Relaxed structures: Fm-3m NaF(100) on Pm-3m PbTiO3(100)

8 cells of NaF(100) on 5 of PbTiO3(100), with [010] along [012]; the film is strained by −3.4% and −3.4% in the plane and +1.3% along its normal. The learned potential PET-MAD placed the film on the substrate, for up to three pairs of terminations. DFT then relaxed up to 6 Å on each side of the interface, with the rest of the substrate held and the rest of the film rigid, and the same atoms of each slab alone.

The interface (64 F, 64 Na, 75 O, 25 Pb and 25 Ti atoms), relaxed in r2SCAN+rVV10:
253
Lattice="3.9296 7.8592 0 -7.8592 3.9296 0 0 0 50.4" pbc="T T F"
O -2.101 1.958 6.934
Pb -7.421 3.977 6.949
Pb -3.491 3.977 6.949
Pb 0.438 3.977 6.949
O -6.03 5.888 6.934
O -2.101 5.888 6.934
O 1.829 5.888 6.934
Pb -3.491 7.907 6.949
Pb 0.438 7.907 6.949
O -2.101 9.817 6.934
Ti -1.837 1.986 8.809
O -6.017 3.921 8.817
O -2.087 3.921 8.817
O 1.842 3.921 8.817
Ti -5.766 5.916 8.809
Ti -1.837 5.916 8.809
Ti 2.093 5.916 8.809
O -2.087 7.851 8.817
O 1.842 7.851 8.817
Ti -1.837 9.846 8.809
O -0.039 1.934 8.856
O -3.969 5.864 8.856
O -0.039 5.864 8.856
O -3.969 9.793 8.856
O -0.039 9.793 8.856
O -2.051 1.951 10.831
O -5.981 5.88 10.831
O -2.051 5.88 10.831
O 1.879 5.88 10.831
O -2.051 9.81 10.831
Pb -7.649 3.962 10.863
Pb -3.72 3.962 10.863
Pb 0.21 3.962 10.863
Pb -3.72 7.891 10.863
Pb 0.21 7.891 10.863
O -3.93 1.965 12.792
Ti -1.965 1.965 12.792
O 0 1.965 12.792
O -5.894 3.93 12.792
O -1.965 3.93 12.792
O 1.965 3.93 12.792
Ti -5.894 5.894 12.792
O -3.93 5.894 12.792
Ti -1.965 5.894 12.792
O 0 5.894 12.792
Ti 1.965 5.894 12.792
O -1.965 7.859 12.792
O 1.965 7.859 12.792
O -3.93 9.824 12.792
Ti -1.965 9.824 12.792
Pb 0 0 14.756
O -1.965 1.965 14.756
Pb -3.93 3.93 14.756
Pb 0 3.93 14.756
O -5.894 5.894 14.756
O -1.965 5.894 14.756
O 1.965 5.894 14.756
Pb -3.93 7.859 14.756
Pb 0 7.859 14.756
O -1.965 9.824 14.756
O -3.93 1.965 16.721
Ti -1.965 1.965 16.721
O 0 1.965 16.721
O -5.894 3.93 16.721
O -1.965 3.93 16.721
O 1.965 3.93 16.721
Ti -5.894 5.894 16.721
O -3.93 5.894 16.721
Ti -1.965 5.894 16.721
O 0 5.894 16.721
Ti 1.965 5.894 16.721
O -1.965 7.859 16.721
O 1.965 7.859 16.721
O -3.93 9.824 16.721
Ti -1.965 9.824 16.721
Pb 0 0 18.686
O -1.965 1.965 18.686
Pb -3.93 3.93 18.686
Pb 0 3.93 18.686
O -5.894 5.894 18.686
O -1.965 5.894 18.686
O 1.965 5.894 18.686
Pb -3.93 7.859 18.686
Pb 0 7.859 18.686
O -1.965 9.824 18.686
Ti -2.058 2.018 20.628
O -1.912 3.896 20.631
O -3.888 5.843 20.624
O 0.028 5.834 20.634
Ti 1.894 5.933 20.637
Ti -5.954 5.974 20.621
Ti -2.019 5.97 20.592
O -5.852 7.834 20.562
O -1.918 7.824 20.636
O 0.029 9.789 20.562
Ti -2.017 9.877 20.632
O 0.034 1.946 20.687
O -5.834 3.908 20.664
O 2.009 7.818 20.674
O -3.883 9.777 20.666
O -2.039 1.968 22.639
Pb -0.127 3.969 22.631
Pb -4.073 4.083 22.613
O 1.993 5.705 22.63
O -1.923 5.798 22.626
O -5.785 5.974 22.626
O -1.789 9.787 22.622
Pb 3.765 7.935 22.671
Pb -3.984 8.002 22.774
Pb -0.074 7.95 22.848
O -0.002 1.902 24.401
Ti -2.056 5.928 24.431
O 2.049 7.755 24.41
Ti -2.058 2.038 24.531
O -5.85 3.981 24.461
Ti 1.89 5.899 24.527
Ti -6.031 6.001 24.491
O -3.784 9.788 24.465
Ti -1.96 10.012 24.491
O -1.945 7.764 24.608
O -1.849 3.847 24.725
O -3.861 5.772 24.677
O 0.076 5.885 24.683
O -5.797 7.811 24.715
O 0.023 9.751 24.706
Na 3.905 7.844 26.243
F -1.879 1.347 26.537
F 2.544 5.959 26.538
F -6.528 5.795 26.604
F -2.05 10.417 26.605
Na -3.111 8.506 26.701
Na -4.649 4.734 26.807
Na -0.832 3.157 26.999
Na 0.734 7 27.028
Na -5.89 7.839 27.184
Na -0.015 9.777 27.176
F -2.87 3.838 27.485
F 0.047 4.986 27.505
F -3.984 6.748 27.468
F -1.122 7.874 27.47
Na -1.98 5.851 27.598
F 3.908 7.832 29.223
Na -2.012 10.736 29.423
Na -1.937 0.991 29.533
F -0.918 2.902 29.543
Na -6.841 5.824 29.465
Na 2.915 5.894 29.5
F 0.99 6.922 29.534
F -5.904 7.83 29.542
F -0.005 9.783 29.535
F -4.937 4.809 29.574
Na -3.959 6.817 29.642
F -3.027 8.828 29.608
Na -2.937 3.875 29.654
Na 0.016 4.912 29.671
Na -1.041 7.854 29.65
F -1.972 5.857 29.776
Na -0.97 2.921 31.887
F -2.947 3.883 31.937
Na -4.922 4.862 31.883
F 0.006 4.89 31.94
F -6.882 5.851 31.862
F 2.925 5.884 31.868
F -3.952 6.838 31.939
Na 0.969 6.867 31.887
Na -5.9 7.827 31.884
F -0.996 7.84 31.938
Na -2.975 8.812 31.892
F 1.972 8.82 31.865
Na -0.017 9.796 31.882
F -1.989 10.77 31.868
Na -3.932 11.757 31.884
Na -1.977 5.865 31.976
F -0.992 2.918 34.224
Na -2.957 3.901 34.224
F -4.921 4.883 34.224
Na -0.009 4.883 34.224
Na -6.886 5.866 34.224
F -1.974 5.866 34.224
Na -3.939 6.848 34.224
F 0.973 6.848 34.224
F -5.904 7.83 34.224
Na -0.992 7.83 34.224
F -2.957 8.813 34.224
Na 1.955 8.813 34.224
Na -4.921 9.795 34.224
F -0.009 9.795 34.224
Na -1.974 10.778 34.224
F -3.939 11.76 34.224
Na -0.992 2.918 36.526
F -2.957 3.901 36.526
Na -4.921 4.883 36.526
F -0.009 4.883 36.526
F -6.886 5.866 36.526
Na -1.974 5.866 36.526
F -3.939 6.848 36.526
Na 0.973 6.848 36.526
Na -5.904 7.83 36.526
F -0.992 7.83 36.526
Na -2.957 8.813 36.526
F 1.955 8.813 36.526
F -4.921 9.795 36.526
Na -0.009 9.795 36.526
F -1.974 10.778 36.526
Na -3.939 11.76 36.526
F -0.992 2.918 38.829
Na -2.957 3.901 38.829
F -4.921 4.883 38.829
Na -0.009 4.883 38.829
Na -6.886 5.866 38.829
F -1.974 5.866 38.829
Na -3.939 6.848 38.829
F 0.973 6.848 38.829
F -5.904 7.83 38.829
Na -0.992 7.83 38.829
F -2.957 8.813 38.829
Na 1.955 8.813 38.829
Na -4.921 9.795 38.829
F -0.009 9.795 38.829
Na -1.974 10.778 38.829
F -3.939 11.76 38.829
Na -0.986 2.922 41.15
F -2.949 3.905 41.141
Na -4.915 4.887 41.15
F -0.002 4.888 41.141
F -6.879 5.87 41.141
Na -1.968 5.869 41.15
F -3.931 6.853 41.141
Na 0.979 6.852 41.15
Na -5.898 7.834 41.15
F -0.984 7.835 41.141
Na -2.95 8.816 41.15
F 1.963 8.818 41.141
F -4.914 9.8 41.141
Na -0.003 9.799 41.15
F -1.967 10.782 41.141
Na -3.933 11.764 41.15
Na -2.955 3.899 43.446
Na -0.008 4.882 43.446
Na -6.885 5.864 43.446
Na -3.938 6.846 43.446
Na -0.991 7.829 43.446
Na 1.957 8.811 43.446
Na -4.92 9.794 43.446
Na -1.973 10.776 43.446
F -0.99 2.918 43.491
F -4.919 4.883 43.491
F -1.972 5.865 43.491
F 0.975 6.848 43.491
F -5.902 7.83 43.491
F -2.955 8.812 43.491
F -0.007 9.795 43.491
F -3.937 11.76 43.491

The strained slab of Fm-3m NaF(100) alone (64 F and 64 Na atoms), relaxed in r2SCAN+rVV10:
128
Lattice="3.9296 7.8592 0 -7.8592 3.9296 0 0 0 30.24" pbc="T T F"
Na -0.986 2.923 7.028
F -2.951 3.905 7.014
Na -4.916 4.887 7.031
F -0.003 4.888 7.011
F -6.88 5.87 7.014
Na -1.969 5.87 7.03
F -3.933 6.852 7.013
Na 0.979 6.853 7.029
Na -5.898 7.835 7.028
F -0.986 7.835 7.015
Na -2.951 8.817 7.033
F 1.962 8.817 7.012
F -4.915 9.8 7.014
Na -0.004 9.799 7.03
F -1.968 10.782 7.015
Na -3.933 11.765 7.03
F -0.987 2.923 9.343
Na -2.952 3.905 9.34
F -4.916 4.887 9.345
Na -0.004 4.887 9.335
Na -6.881 5.87 9.341
F -1.969 5.87 9.343
Na -3.934 6.852 9.34
F 0.978 6.852 9.343
F -5.899 7.835 9.343
Na -0.987 7.835 9.341
F -2.952 8.817 9.345
Na 1.961 8.817 9.337
Na -4.917 9.8 9.339
F -0.004 9.799 9.344
Na -1.969 10.781 9.339
F -3.934 11.764 9.344
Na -0.988 2.923 11.66
F -2.953 3.905 11.661
Na -4.918 4.887 11.662
F -0.006 4.888 11.66
F -6.883 5.87 11.661
Na -1.97 5.87 11.66
F -3.936 6.852 11.661
Na 0.976 6.852 11.66
Na -5.901 7.835 11.659
F -0.989 7.835 11.662
Na -2.954 8.817 11.664
F 1.959 8.817 11.66
F -4.918 9.8 11.661
Na -0.006 9.8 11.66
F -1.971 10.782 11.661
Na -3.936 11.764 11.66
F -0.991 2.924 13.978
Na -2.956 3.906 13.978
F -4.92 4.888 13.978
Na -0.008 4.888 13.978
Na -6.885 5.871 13.978
F -1.973 5.871 13.978
Na -3.938 6.853 13.978
F 0.974 6.853 13.978
F -5.903 7.836 13.978
Na -0.991 7.836 13.978
F -2.956 8.818 13.978
Na 1.957 8.818 13.978
Na -4.92 9.8 13.978
F -0.008 9.8 13.978
Na -1.973 10.783 13.978
F -3.938 11.765 13.978
Na -0.991 2.924 16.281
F -2.956 3.906 16.281
Na -4.92 4.888 16.281
F -0.008 4.888 16.281
F -6.885 5.871 16.281
Na -1.973 5.871 16.281
F -3.938 6.853 16.281
Na 0.974 6.853 16.281
Na -5.903 7.836 16.281
F -0.991 7.836 16.281
Na -2.956 8.818 16.281
F 1.957 8.818 16.281
F -4.92 9.8 16.281
Na -0.008 9.8 16.281
F -1.973 10.783 16.281
Na -3.938 11.765 16.281
F -0.991 2.924 18.584
Na -2.956 3.906 18.584
F -4.92 4.888 18.584
Na -0.008 4.888 18.584
Na -6.885 5.871 18.584
F -1.973 5.871 18.584
Na -3.938 6.853 18.584
F 0.974 6.853 18.584
F -5.903 7.836 18.584
Na -0.991 7.836 18.584
F -2.956 8.818 18.584
Na 1.957 8.818 18.584
Na -4.92 9.8 18.584
F -0.008 9.8 18.584
Na -1.973 10.783 18.584
F -3.938 11.765 18.584
Na -0.985 2.927 20.904
F -2.948 3.911 20.895
Na -4.914 4.892 20.904
F -0.001 4.893 20.895
F -6.877 5.875 20.895
Na -1.967 5.875 20.904
F -3.93 6.858 20.895
Na 0.98 6.857 20.904
Na -5.897 7.839 20.904
F -0.983 7.84 20.895
Na -2.949 8.822 20.904
F 1.964 8.823 20.895
F -4.913 9.805 20.895
Na -0.002 9.804 20.904
F -1.965 10.787 20.895
Na -3.932 11.769 20.904
F -0.989 2.923 23.245
Na -2.954 3.904 23.201
F -4.918 4.888 23.245
Na -0.007 4.887 23.201
Na -6.884 5.869 23.201
F -1.971 5.87 23.245
Na -3.937 6.852 23.201
F 0.976 6.853 23.245
F -5.901 7.835 23.245
Na -0.99 7.834 23.201
F -2.954 8.818 23.245
Na 1.958 8.816 23.201
Na -4.919 9.799 23.201
F -0.006 9.8 23.245
Na -1.972 10.781 23.201
F -3.936 11.765 23.245

The interface (64 F, 64 Na, 75 O, 25 Pb and 25 Ti atoms), relaxed in r2SCAN+rVV10:
253
Lattice="3.9296 7.8592 0 -7.8592 3.9296 0 0 0 50.4" pbc="T T F"
O -3.872 2.022 6.84
O 0.057 2.022 6.84
O -5.832 3.98 6.844
O -1.902 3.98 6.844
O -3.872 5.951 6.84
O 0.057 5.951 6.84
O -5.832 7.91 6.844
O -1.902 7.91 6.844
O 2.028 7.91 6.844
O -3.872 9.881 6.84
Ti -2.044 1.895 6.984
Ti -5.974 5.824 6.984
Ti -2.044 5.824 6.984
Ti 1.885 5.824 6.984
Ti -2.044 9.754 6.984
Pb -4.052 3.829 8.676
Pb -0.123 3.828 8.676
Pb -4.052 7.758 8.676
Pb -0.123 7.758 8.676
Pb 3.807 7.758 8.676
O -1.912 2.011 8.809
O -5.841 5.941 8.809
O -1.912 5.941 8.809
O 2.018 5.941 8.809
O -1.912 9.871 8.809
Ti -2.035 1.903 10.829
O -3.887 2.012 10.807
O 0.042 2.012 10.807
O -5.838 3.965 10.809
O -1.908 3.965 10.809
Ti -5.965 5.833 10.829
Ti -2.035 5.833 10.829
Ti 1.895 5.833 10.829
O -3.887 5.941 10.807
O 0.043 5.941 10.807
O -5.838 7.894 10.809
O -1.908 7.894 10.809
O 2.021 7.894 10.809
Ti -2.035 9.762 10.829
O -3.887 9.871 10.807
Pb 0 0 12.749
O -1.965 1.965 12.749
Pb -3.93 3.93 12.749
Pb 0 3.93 12.749
O -5.894 5.894 12.749
O -1.965 5.894 12.749
O 1.965 5.894 12.749
Pb -3.93 7.859 12.749
Pb 0 7.859 12.749
O -1.965 9.824 12.749
O -3.93 1.965 14.714
Ti -1.965 1.965 14.714
O 0 1.965 14.714
O -5.894 3.93 14.714
O -1.965 3.93 14.714
O 1.965 3.93 14.714
Ti -5.894 5.894 14.714
O -3.93 5.894 14.714
Ti -1.965 5.894 14.714
O 0 5.894 14.714
Ti 1.965 5.894 14.714
O -1.965 7.859 14.714
O 1.965 7.859 14.714
O -3.93 9.824 14.714
Ti -1.965 9.824 14.714
Pb 0 0 16.679
O -1.965 1.965 16.679
Pb -3.93 3.93 16.679
Pb 0 3.93 16.679
O -5.894 5.894 16.679
O -1.965 5.894 16.679
O 1.965 5.894 16.679
Pb -3.93 7.859 16.679
Pb 0 7.859 16.679
O -1.965 9.824 16.679
O -3.93 1.965 18.644
Ti -1.965 1.965 18.644
O 0 1.965 18.644
O -5.894 3.93 18.644
O -1.965 3.93 18.644
O 1.965 3.93 18.644
Ti -5.894 5.894 18.644
O -3.93 5.894 18.644
Ti -1.965 5.894 18.644
O 0 5.894 18.644
Ti 1.965 5.894 18.644
O -1.965 7.859 18.644
O 1.965 7.859 18.644
O -3.93 9.824 18.644
Ti -1.965 9.824 18.644
Pb -0.163 3.995 20.55
Pb -0.15 0.128 20.587
O -1.903 1.92 20.605
Pb -4.106 4.038 20.563
O -5.817 5.826 20.607
O -1.909 5.826 20.601
O 2.041 5.87 20.6
Pb -4.06 8.01 20.575
Pb -0.161 7.987 20.563
O -1.895 9.782 20.605
O -1.85 7.793 22.55
O 0.048 1.916 22.581
Ti -2.087 2.019 22.648
O -1.853 3.896 22.596
O -3.886 5.759 22.625
O 0.051 5.84 22.585
Ti -2.043 5.935 22.586
Ti -5.993 5.997 22.645
Ti 1.876 5.961 22.594
O 2.101 7.848 22.61
O -5.807 7.861 22.581
O -3.892 9.719 22.569
O 0.021 9.753 22.64
O -5.8 3.896 22.703
Ti -2.039 9.895 22.673
Pb -0.241 4.008 24.39
O -1.78 1.941 24.514
Pb -4.186 4.299 24.452
O -1.81 5.83 24.508
O -5.782 5.929 24.515
O 2.087 5.908 24.519
Pb -0.393 7.855 24.467
Pb 3.564 8.024 24.495
Pb -4.159 8.197 24.492
O -2.003 9.564 24.511
Na 1.541 6.019 26.969
F 0.462 4.088 27.187
Na -1.51 5.148 27.226
Na -5.469 6.913 27.218
F -0.418 7.081 27.212
F 2.552 7.969 27.188
F -4.381 8.901 27.199
Na -0.498 2.113 27.336
F -2.421 3.17 27.441
F -6.412 4.973 27.449
F -3.48 6.046 27.372
Na -2.401 7.994 27.39
Na 0.613 9.054 27.355
Na -3.344 10.847 27.4
F -1.378 9.933 27.521
Na -4.414 4.06 27.584
Na 0.506 4.087 29.582
F -1.446 5.088 29.628
F 1.515 6.029 29.558
F -5.406 7.004 29.625
Na -0.43 7.023 29.609
Na 2.502 7.974 29.632
Na -4.412 8.947 29.619
F -0.471 2.103 29.653
Na -2.414 3.113 29.71
Na -6.381 5.037 29.714
Na -3.427 6.042 29.685
F -2.423 7.987 29.672
F 0.562 8.98 29.673
F -3.411 10.903 29.686
F -4.398 4.071 29.787
Na -1.423 9.941 29.755
Na -0.463 2.103 31.985
F -2.42 3.091 32.005
Na -4.391 4.068 32.037
F 0.517 4.071 31.958
F -6.364 5.045 32.007
Na -1.441 5.06 31.973
F -3.413 6.036 31.998
Na 1.505 6.027 31.962
Na -5.384 7.012 31.974
F -0.452 7.017 31.969
Na -2.425 7.99 31.991
F 2.492 7.989 31.977
F -4.395 8.968 31.972
Na 0.535 8.976 31.993
F -1.438 9.953 32.021
Na -3.411 10.93 31.996
F -0.461 2.101 34.31
Na -2.426 3.084 34.31
F -4.391 4.066 34.31
Na 0.521 4.066 34.31
Na -6.356 5.048 34.31
F -1.444 5.048 34.31
Na -3.408 6.031 34.31
F 1.504 6.031 34.31
F -5.373 7.013 34.31
Na -0.461 7.013 34.31
F -2.426 7.996 34.31
Na 2.486 7.996 34.31
Na -4.391 8.978 34.31
F 0.521 8.978 34.31
Na -1.443 9.96 34.31
F -3.408 10.943 34.31
Na -0.461 2.101 36.613
F -2.426 3.084 36.613
Na -4.391 4.066 36.613
F 0.521 4.066 36.613
F -6.356 5.048 36.613
Na -1.444 5.048 36.613
F -3.408 6.031 36.613
Na 1.504 6.031 36.613
Na -5.373 7.013 36.613
F -0.461 7.013 36.613
Na -2.426 7.996 36.613
F 2.486 7.996 36.613
F -4.391 8.978 36.613
Na 0.521 8.978 36.613
F -1.443 9.96 36.613
Na -3.408 10.943 36.613
F -0.461 2.101 38.916
Na -2.426 3.084 38.916
F -4.391 4.066 38.916
Na 0.521 4.066 38.916
Na -6.356 5.048 38.916
F -1.444 5.048 38.916
Na -3.408 6.031 38.916
F 1.504 6.031 38.916
F -5.373 7.013 38.916
Na -0.461 7.013 38.916
F -2.426 7.996 38.916
Na 2.486 7.996 38.916
Na -4.391 8.978 38.916
F 0.521 8.978 38.916
Na -1.443 9.96 38.916
F -3.408 10.943 38.916
Na -0.455 2.105 41.236
F -2.418 3.088 41.227
Na -4.385 4.07 41.236
F 0.529 4.071 41.227
F -6.348 5.053 41.227
Na -1.437 5.052 41.236
F -3.401 6.035 41.227
Na 1.51 6.035 41.236
Na -5.367 7.017 41.236
F -0.454 7.018 41.227
Na -2.42 7.999 41.236
F 2.494 8 41.227
F -4.383 8.983 41.227
Na 0.527 8.982 41.236
F -1.436 9.965 41.227
Na -3.402 10.946 41.236
Na -2.425 3.082 43.533
Na 0.522 4.064 43.533
Na -6.354 5.047 43.533
Na -3.407 6.029 43.533
Na -0.46 7.012 43.533
Na 2.487 7.994 43.533
Na -4.39 8.976 43.533
Na -1.442 9.959 43.533
F -0.459 2.101 43.577
F -4.389 4.066 43.577
F -1.442 5.048 43.577
F 1.506 6.03 43.577
F -5.371 7.013 43.577
F -2.424 7.995 43.577
F 0.523 8.977 43.577
F -3.406 10.942 43.577
